Relaxed structures: amorphous Zn60Sn23Si12Hf5 oxide

A learned potential made each cell by melting and quenching, and DFT then relaxed it at 0 K.

A cell of the glass, with its volume free (Hf2O59Si5Sn10Zn25), relaxed in r2SCAN+rVV10:
101
Lattice="10.7964 0 0 0 10.7964 0 0 0 10.7964" pbc="T T T"
O 8.324 2.28 0.189
Zn 2.741 5.339 0.202
O 5.951 6.83 0.226
O 1.292 0.814 0.333
Zn 9.962 4.947 0.482
O 3.002 7.209 0.684
O 8.735 8.187 0.832
O 6.259 0.995 0.99
O 10.67 2.987 1.071
Si 10.099 8.994 1.113
Sn 1.928 2.649 1.19
O 5.301 8.937 1.297
O 9.958 10.644 1.429
Sn 4.474 10.755 1.431
O 3.736 1.809 1.575
Zn 6.917 7.809 1.679
O 2.402 4.463 1.958
O 9.435 5.089 2.341
Zn 9.112 3.118 2.389
O 7.02 3.624 2.41
Zn 3.517 8.005 2.424
O 2.798 9.924 2.383
Sn 1.022 10.767 2.381
O 0.194 8.659 2.511
O 1.467 1.81 2.974
Sn 6.615 1.846 3.117
O 8.568 1.461 3.319
O 5.133 0.508 3.437
O 3.732 6.154 3.373
Si 2.896 4.771 3.487
O 6.943 7.005 3.463
Zn 7.598 5.096 3.566
Zn 3.397 1.696 3.703
Zn 10.604 5.254 3.855
O 3.883 3.589 4.026
O 4.48 8.575 4.05
O 1.575 4.71 4.45
O 0.5 10.651 4.429
Sn 10.69 8.671 4.536
O 8.87 9.403 4.71
Sn 5.129 6.853 4.755
Zn 9.142 0.549 4.889
O 9.131 4.31 4.859
O 10.181 6.846 4.917
Zn 7.926 7.771 5.013
O 6.448 2.31 5.078
O 6.168 5.164 5.152
Zn 5.163 9.95 5.197
Zn 5.01 3.641 5.544
O 2.705 1.634 5.562
Zn 1.741 3.35 5.935
O 10.676 2.455 6.043
O 6.161 8.113 6.117
O 1.199 8.761 6.055
Sn 1.89 10.729 6.091
O 3.736 6.471 6.166
Si 9.674 3.739 6.274
O 3.589 9.825 6.557
O 6.059 0.057 6.657
O 8.112 6.831 6.742
O 8.664 0.715 6.799
Zn 7.264 5.068 6.763
Zn 10.066 6.651 6.924
Zn 2.874 8.04 6.856
Hf 6.885 1.824 6.958
O 8.286 3.435 7.133
O 10.601 4.794 7.118
O 5.427 3.283 7.428
O 2.584 4.03 7.628
Zn 10.297 1.332 7.682
Si 6.685 7.692 7.66
O 1.1 0.041 7.948
Zn 3.617 5.796 7.91
Zn 4.789 10.394 8.085
O 6.263 6.124 8.173
Zn 7.933 10.364 8.371
O 10.483 7.572 8.54
O 5.377 8.504 8.51
O 7.816 8.506 8.563
O 3.797 1.204 8.651
Zn 0.854 4.163 8.8
O 2.868 7.5 8.799
Zn 10.777 9.419 8.775
Sn 3.994 3.132 8.88
O 6.81 1.088 9.069
O 10.682 2.524 9.094
O 9.545 10.777 9.386
Zn 2.346 0.336 9.556
O 4.326 5.091 9.612
Zn 8.879 7.312 9.712
Zn 1.236 7.271 9.868
Sn 6.404 5.215 10.011
O 8.387 5.459 10.127
O 5.95 3.223 10.208
O 2.496 3.351 10.229
O 0.774 5.446 10.306
Hf 4.395 8.075 10.279
O 3.753 10.009 10.392
Si 6.846 1.862 10.516
Sn 10.097 1.428 10.649
O 0.405 8.834 10.741

A cell of the glass, with its volume free (Hf2O57Si5Sn9Zn25), relaxed in r2SCAN+rVV10:
98
Lattice="10.6713 0 0 0 10.6713 0 0 0 10.6713" pbc="T T T"
O 8.88 10.346 0.011
O 0.925 0.271 0.305
O 6.48 0.786 0.509
O 4.581 3.13 0.458
Hf 8.196 4.807 0.797
Zn 5.56 6.43 0.921
O 1.807 3.566 1.064
O 2.946 7.911 1.318
Zn 2.17 9.724 1.417
O 3.612 0.442 1.453
O 10.024 5.14 1.489
Sn 9.882 0.109 1.67
Zn 3.503 3.822 1.932
O 7.056 6.026 2.07
O 7.23 3.403 2.199
Zn 0.297 3.537 2.202
Zn 7.095 1.446 2.305
O 9.847 1.952 2.459
Zn 0.069 6.615 2.517
O 0.525 9.541 2.509
O 4.503 5.289 2.682
O 8.233 10.456 2.792
Zn 3.43 6.901 3.022
Si 3.835 0.891 3.05
O 5.433 0.944 3.3
O 3.265 2.409 3.299
Sn 6.342 4.739 3.463
O 1.672 6.383 3.708
O 9.456 7.338 3.71
O 3.016 10.449 3.883
O 10.609 4.065 4.006
Zn 8.537 8.943 4.003
Zn 1.073 10.358 4.181
O 4.261 7.964 4.408
Sn 9.449 2.563 4.567
Zn 9.422 5.638 4.588
Zn 6.49 0.228 4.684
O 6.669 8.949 4.687
O 8.006 4.398 4.799
O 6.247 6.316 4.946
O 0.307 1.231 5.035
Zn 3.765 3.186 5.032
O 7.909 1.505 5.123
O 5.54 3.795 5.104
Si 5.647 7.805 5.232
Si 1.576 5.959 5.302
Zn 2.942 8.904 5.463
O 2.272 4.471 5.62
O 1.011 9.221 5.793
O 0.084 6.121 5.921
O 8.955 9.44 6.035
Zn 1.323 2.699 6.117
O 2.534 6.913 6.257
Zn 10.185 7.921 6.295
O 3.099 1.981 6.402
Sn 6.732 4.903 6.427
Zn 10.342 0.077 6.491
O 10.147 3.069 6.529
O 5.927 0.374 6.613
O 5.601 8.033 6.863
Zn 7.19 9.392 6.892
Zn 7.293 1.676 7.002
Zn 3.287 5.448 7.202
O 3.35 9.709 7.198
O 7.912 6.26 7.335
Sn 4.175 0.819 7.587
O 7.522 3.504 7.594
O 5.14 5.234 7.681
Zn 1.663 8.925 7.902
O 0.643 0.059 8.305
O 8.746 1.152 8.283
Hf 9.383 3.207 8.349
O 10.566 8.187 8.293
Zn 4.547 8.58 8.474
O 5.182 2.283 8.726
O 2.881 4.275 8.729
O 7.711 8.92 8.699
O 10.493 4.845 8.867
Zn 9.521 9.745 8.93
Sn 7.228 6.938 9.044
O 5.038 10.364 9.235
O 2.879 7.977 9.274
O 2.841 1.127 9.351
O 0.528 2.435 9.378
Sn 4.835 4.206 9.424
Zn 10.35 6.716 9.423
Si 1.226 0.968 9.529
Sn 1.35 4.282 9.986
Zn 7.99 1.4 10.111
O 6.512 5.161 10.069
O 5.839 7.868 10.212
O 8.597 3.197 10.32
Zn 6.737 9.657 10.302
O 8.669 6.551 10.354
Sn 4.606 1.221 10.521
O 3.922 5.855 10.638
O 1.332 6.302 10.574
Si 2.799 7.046 10.591

A cell of the glass, with its volume free (Hf2O59Si5Sn10Zn25), relaxed in r2SCAN+rVV10:
101
Lattice="10.7901 0 0 0 10.7901 0 0 0 10.7901" pbc="T T T"
Hf 6.881 0.772 0.087
O 8.864 4.654 0.119
O 1.087 5.343 0.067
Sn 4.321 2.677 0.223
O 3.389 7.545 0.358
O 5.553 9.788 0.374
Zn 1.129 1.358 0.507
O 6.524 6.704 0.481
Sn 3.449 9.622 0.676
Sn 1.372 7.199 0.757
O 2.979 1.212 0.86
Zn 4.718 6.266 1.027
Zn 8.425 6.324 1.078
O 3.973 4.401 1.208
O 10.047 7.535 1.298
O 5.756 2 1.355
Zn 1.921 4.361 1.415
O 1.519 9.166 1.37
Zn 9.597 3.535 1.491
O 7.941 1.056 1.742
O 10.468 1.864 1.664
O 9.849 10.032 1.967
Si 9.418 0.772 2.274
O 2.096 6.155 2.444
O 3.868 10.115 2.577
O 2.225 3.061 2.801
O 8.086 3.662 2.806
Zn 5.771 9.939 2.825
O 4.668 6.972 2.934
O 10.366 4.734 2.997
O 7.152 8.708 3
Zn 2.855 1.012 3.075
Zn 6.77 2.306 3.079
Zn 9.015 8.37 3.06
Zn 0.867 9.471 3.135
Zn 3.969 3.766 3.166
O 8.199 6.261 3.198
Si 3.217 6.621 3.566
Si 8.85 4.818 3.656
O 9.311 1.169 3.847
O 1.06 0.45 3.933
Zn 6.465 7.184 3.89
O 6.235 0.685 3.957
O 5.593 3.613 4.048
Zn 1.093 4.001 4.02
O 2.371 7.786 4.335
O 10.467 8.575 4.409
O 3.491 5.313 4.537
Si 10.651 1.189 4.763
O 3.444 1.29 4.908
Zn 0.581 7.017 5.075
O 0.322 2.671 5.261
O 8.824 4.567 5.264
O 0.931 5.236 5.547
Sn 5.173 0.502 5.575
Sn 5.3 4.715 5.626
O 6.018 6.536 5.716
Zn 2.96 8.77 5.847
O 4.782 9.364 5.835
O 10.146 0.404 6.069
Zn 2.283 0.86 6.454
O 8.542 8.344 6.523
Sn 10.38 9.287 6.488
Sn 10.3 4.177 6.589
Zn 7.794 2.103 6.672
O 6.798 0.531 6.825
O 6.352 3.36 6.811
O 1.632 9.807 6.768
Zn 2.43 5.601 6.936
O 3.938 4.292 7.025
Zn 5.186 7.772 6.986
O 0.301 7.494 7.055
O 4.17 1.11 7.323
O 3.257 7.319 7.317
Zn 7.607 9.715 7.418
O 9.406 2.581 7.466
O 1.231 1.596 7.933
O 1.216 4.273 7.916
Zn 9.205 7.071 7.868
Sn 4.879 2.853 8.115
O 9.415 5.195 8.09
O 9.498 10.086 8.312
Zn 2 8.471 8.446
O 5.999 8.899 8.444
Zn 4.619 10.47 8.661
Sn 10.019 1.2 8.805
Si 1.569 2.943 8.775
O 3.095 3.009 9.346
O 3.067 9.815 9.512
O 5.293 1.323 9.61
O 8.194 1.823 9.725
O 5.651 3.854 9.706
Zn 10.425 4.973 9.698
O 8.625 7.666 9.682
O 0.664 8.01 9.796
O 0.41 2.82 9.935
Zn 7.551 3.752 9.885
Sn 6.775 8.352 10.237
O 0.046 0.142 10.301
Hf 9.955 9.13 10.646
O 8.021 9.91 10.628

A cell of the glass, with its volume free (Hf2O59Si5Sn10Zn25), relaxed in r2SCAN+rVV10:
101
Lattice="10.896 0 0 0 10.896 0 0 0 10.896" pbc="T T T"
Zn 5.351 9.87 0.035
O 8.187 0.565 0.062
O 3.691 3.915 0.143
O 7.172 8.557 0.173
O 5.053 0.939 0.313
O 5.188 6.164 0.375
O 8.947 4.162 0.688
O 10.778 6.702 0.775
Si 1.403 7.175 1.052
O 1.316 3.463 1.206
Zn 2.88 9.663 1.384
Zn 10.323 3.172 1.469
Hf 6.095 7.45 1.534
O 2.659 0.678 1.58
Si 8.717 0.747 1.617
O 2.282 5.937 1.631
O 10.262 1.267 1.699
Sn 7.224 3.882 1.654
O 4.707 9.025 1.689
Zn 4.194 5.035 1.815
Zn 4.344 1.591 2.024
O 7.458 5.936 2.014
Zn 9.397 6.179 1.983
O 1.473 8.508 2.009
O 7.762 1.907 2.305
O 5.434 3.258 2.435
O 8.601 10.281 2.469
Zn 1.108 1.041 2.655
Sn 1.468 4.599 3.025
O 10.329 4.634 2.951
O 5.029 6.511 3.108
O 9.397 7.882 3.265
O 6.803 8.534 3.297
Si 8.316 9.065 3.511
O 5.263 0.716 3.582
O 3.367 4.477 3.588
Zn 0.368 8.156 3.604
Zn 5.15 9.675 3.613
O 1.414 2.686 3.764
O 7.496 4.03 3.823
Sn 6.438 2.252 4.044
O 1.397 6.43 4.018
Zn 3.425 6.907 4.078
Zn 6.386 5.68 4.179
O 0.921 0.111 4.466
Zn 9.428 4.196 4.64
O 3.636 8.873 4.584
O 8.36 9.636 5.04
O 7.68 1.325 5.363
O 10.152 2.563 5.425
Zn 3.532 4.051 5.433
O 0.811 8.476 5.485
Sn 1.156 1.87 5.574
Sn 2.238 9.901 5.559
O 5.289 2.916 5.715
O 3.018 0.832 5.884
O 10.545 5.43 5.928
O 3.137 6.019 5.918
Si 7.65 10.697 6.021
O 6.045 5.797 6.055
Sn 1.207 6.584 6.09
O 6.061 10.409 6.323
O 8.256 3.989 6.403
Zn 4.8 1.056 6.596
O 2.078 3.339 6.701
Hf 9.046 2.088 7.033
Sn 6.384 4.109 7.126
Zn 4.533 6.379 7.168
O 8.605 0.077 7.322
O 0.199 1.307 7.39
Zn 9.566 5.066 7.456
O 1.902 9.87 7.623
Zn 5.834 9.212 7.858
O 1.393 7.074 8.018
O 7.103 2.363 8.057
Zn 3.343 2.977 8.147
O 4.553 4.496 8.07
O 4.389 8.007 8.124
O 7.634 8.552 8.166
Zn 0.062 10.459 8.152
O 4.509 1.501 8.521
Zn 0.708 3.019 8.465
O 9.702 3.238 8.584
Zn 7.764 6.849 8.726
O 6.949 5.176 8.796
Sn 2.608 8.487 8.884
O 9.455 6.009 9.08
O 6.386 10.517 9.3
O 1.34 4.604 9.632
Zn 0.358 6.32 9.625
O 10.169 9.564 9.562
Sn 6.202 1.61 9.708
Zn 8.462 4.244 9.748
O 2.095 2.282 9.76
Sn 8.239 9.704 9.759
Zn 5.202 4.817 9.945
O 3.351 9.804 10.222
Zn 3.207 0.831 10.309
O 1.986 7.485 10.472
O 6.572 3.366 10.653
Si 2.135 3.68 10.711

A cell of the glass, with its volume free (Hf2O57Si5Sn9Zn25), relaxed in r2SCAN+rVV10:
98
Lattice="10.5832 0 0 0 10.5832 0 0 0 10.5832" pbc="T T T"
O 0.171 9.99 0.098
Zn 1.25 2.786 0.187
O 9.686 7.311 0.197
O 8.121 0.12 0.257
Zn 0.152 5.617 0.262
Sn 3.782 0.651 0.469
O 7.17 5.587 0.631
O 3.287 9.324 0.596
Si 9.644 0.453 0.657
Zn 6.665 1.398 0.69
Zn 8.44 4.124 0.688
Zn 5.558 4.234 0.927
O 4.726 2.353 1.096
Zn 0.704 8.319 1.054
Sn 7.879 7.303 1.413
O 3.634 5.301 1.862
O 1.496 2.771 2.083
O 0.635 5.582 2.195
O 9.576 0.549 2.316
O 3.587 0.515 2.514
O 9.05 3.803 2.489
O 7.302 8.975 2.641
O 6.67 1.349 2.694
O 5.881 4.005 2.834
O 6.457 6.708 2.893
O 9.174 7.073 2.889
O 1.177 8.806 2.897
Sn 2.081 4.44 2.994
Zn 10.426 2.257 3.096
Sn 4.752 2.051 3.153
Zn 7.483 3.254 3.545
Zn 2.037 0.011 3.603
Hf 4.797 5.657 3.57
Sn 7.991 0.158 3.672
Hf 9.785 5.337 3.705
Si 6.327 8.172 3.825
Zn 2.663 7.926 3.884
O 4.693 7.862 3.921
O 3.71 3.638 3.98
Zn 10.168 8.462 3.97
O 2.761 6.014 4.283
O 0.915 1.278 4.453
O 0.625 4.019 4.48
O 8.745 1.884 4.582
O 6.328 9.788 4.669
O 4.131 1.361 5.023
O 9.069 9.68 5.028
O 8.286 4.71 5.061
O 10.431 6.794 5.075
O 2.681 9.456 5.13
O 7.093 7.513 5.199
O 6.353 2.653 5.253
Zn 4.491 10.075 5.358
O 5.232 5.154 5.569
Sn 0.994 2.436 6.015
Sn 4.502 3.142 5.971
Zn 2.554 5.673 6.226
Sn 8.094 2.854 6.287
Sn 7.104 5.84 6.328
Zn 7.321 9.076 6.361
O 2.571 3.635 6.543
Si 10.376 6.938 6.687
O 3.499 7.346 6.833
Zn 2.077 8.916 6.839
Zn 9.768 10.203 6.88
O 10.015 3.24 7.022
O 0.199 8.458 7.076
O 5.258 9.429 7.2
O 0.676 0.793 7.277
O 0.916 5.927 7.281
O 8.887 6.621 7.308
O 7.221 4.256 7.535
O 7.805 1.477 7.738
O 6.089 6.939 7.716
Si 4.761 7.904 7.655
O 4.85 2.429 7.789
Zn 5.842 0.836 8.016
O 8.273 9.343 7.996
Zn 0.285 4.49 8.378
O 2.364 9.34 8.696
Zn 5.889 3.635 8.865
Zn 8.863 7.711 9.031
Zn 1.157 0.27 9.088
Zn 8.759 2.575 9.151
O 4.384 7.839 9.269
Zn 7.09 9.757 9.532
O 9.458 4.461 9.677
Zn 6.063 6.453 9.732
O 4.831 4.975 9.821
O 5.509 0.321 9.92
O 1.53 4.495 9.94
Si 2.97 8.429 9.886
O 2.389 1.454 9.963
O 7.136 7.991 10.241
O 7.111 2.982 10.297
O 2.035 7.224 10.446
O 10.033 1.882 10.535
Zn 3.08 5.463 10.493

A cell of the glass, with its volume free (Hf2O59Si5Sn10Zn25), relaxed in r2SCAN+rVV10:
101
Lattice="10.6494 0 0 0 10.6494 0 0 0 10.6494" pbc="T T T"
O 0.946 7.652 0.002
O 6.505 5.943 0.235
Zn 4.094 0.281 0.361
O 3.225 6.112 0.714
O 6.795 0.017 0.912
Zn 1.855 2.68 1.029
O 0.815 4.404 1.153
O 7.018 8.145 1.306
O 9.695 6.489 1.442
O 0.815 10.248 1.405
Zn 7.396 1.795 1.477
O 9.338 1.802 1.549
O 3.675 9.279 1.45
O 7.971 4.039 1.625
Zn 10.507 8.284 1.555
O 3.382 1.485 1.652
Zn 7.817 6.337 1.753
Si 7.406 9.577 1.942
Zn 9.9 3.633 2.122
O 5.276 4.213 2.198
O 9.019 9.58 2.199
Zn 4.291 5.847 2.489
Zn 2.361 0.131 2.656
Zn 1.453 5.566 2.706
Zn 4.009 2.868 2.801
O 1.39 7.545 2.832
Sn 10.152 0.547 2.891
O 1.066 1.843 2.991
Zn 4.776 9.067 3.014
O 6.489 1.878 3.293
Hf 6.819 3.865 3.403
O 6.6 9.725 3.358
O 3.052 4.647 3.597
O 7.565 5.89 3.615
O 0.081 4.615 3.728
O 4.83 7.271 3.757
O 0.59 9.783 4.111
O 3.511 10.221 4.107
Si 0.881 8.143 4.261
O 8.978 0.86 4.475
O 8.53 3.576 4.535
O 10.058 7.419 4.547
Zn 1.229 3.076 4.57
O 3.479 2.22 4.684
Sn 6.999 0.56 4.807
Sn 9.271 5.49 4.767
Zn 6.166 6.402 5.042
O 5.756 4.309 5.113
Si 3.738 0.695 5.309
Zn 3.663 7.903 5.26
O 1.822 7.882 5.519
Sn 3.748 4.246 5.606
O 5.256 0.483 5.787
Zn 9.051 8.52 5.779
O 0.409 1.884 5.875
O 8.042 6.638 6.031
O 7.619 9.686 5.978
Zn 0.803 10.646 6.038
O 1.848 4.32 6.057
Sn 9.227 2.468 6.196
O 4.33 6.171 6.198
O 7.318 1.939 6.302
O 2.695 0.338 6.523
O 9.611 4.523 6.677
O 4.502 8.769 6.929
Zn 6.227 3.321 6.962
O 10.332 9.373 7.009
O 4.358 3.151 7.213
Zn 6.335 9.195 7.216
Zn 0.993 5.17 7.424
Hf 8.436 5.924 7.897
Sn 4.416 7.042 8.022
O 6.515 7.139 8.021
O 9.235 1.666 8.116
Zn 3.469 10.09 8.084
O 10.483 6.463 8.192
Zn 9.109 10.37 8.24
O 7.145 4.423 8.275
Zn 0.605 8.284 8.4
O 2.581 7.833 8.585
O 7.315 9.651 8.915
Zn 4.099 2.544 8.963
O 4.254 5.355 9.019
O 4.634 0.683 9.194
O 1.636 5.09 9.376
Zn 6.572 0.624 9.597
Zn 10.021 2.538 9.584
O 8.633 7.046 9.586
O 10.391 9.882 9.641
O 9.321 4.357 9.758
O 4.829 8.194 9.792
O 2.371 10.104 9.935
Sn 6.826 7.819 9.956
Si 3.114 4.999 10.1
O 0.898 1.633 10.277
Sn 7.271 4.233 10.312
Si 0.89 0.007 10.437
O 6.632 2.396 10.353
Sn 10.613 5.855 10.397
O 3.372 3.453 10.497
Sn 2.924 8.1 10.64
